Relaxed structures: NdHI2

Shear strain was applied to NdHI2 between [11-20] and [0001]. The strain is the decrease of the right angle between them, in hundredths of a radian. Indices refer to the conventional cell of the ordered crystal (P63/mmc). Only the atoms relaxed in the strained cells.

NdHI2 (P63/mmc), +0.75% shear strain between [11-20] and [0001], spin-polarized, relaxed in rVV10 (VASP):
{"group": "C2/c", "cell": {"a": 4.158, "b": 7.201, "c": 15.365, "beta": 90.43}, "sites": [["H", "4e", 0, 0.3334, 0.75], ["I", "8f", 0.0032, 0.3333, 0.3915], ["Nd", "4e", 0, 0.0001, 0.75]]}

NdHI2 (P63/mmc), +1.5% shear strain between [11-20] and [0001], spin-polarized, relaxed in rVV10 (VASP):
{"group": "C2/c", "cell": {"a": 4.158, "b": 7.201, "c": 15.366, "beta": 90.86}, "sites": [["H", "4e", 0, 0.3331, 0.75], ["I", "8f", 0.0067, 0.3336, 0.3915], ["Nd", "4e", 0, 0.0002, 0.25]]}

NdHI2 (P63/mmc), +2.25% shear strain between [11-20] and [0001], spin-polarized, relaxed in rVV10 (VASP) (doubtful):
{"group": "C2/c", "cell": {"a": 4.158, "b": 7.201, "c": 15.366, "beta": 91.29}, "sites": [["H", "4e", 0, 0.3328, 0.75], ["I", "8f", 0.0099, 0.3339, 0.3915], ["Nd", "4e", 0, 0.0006, 0.25]]}
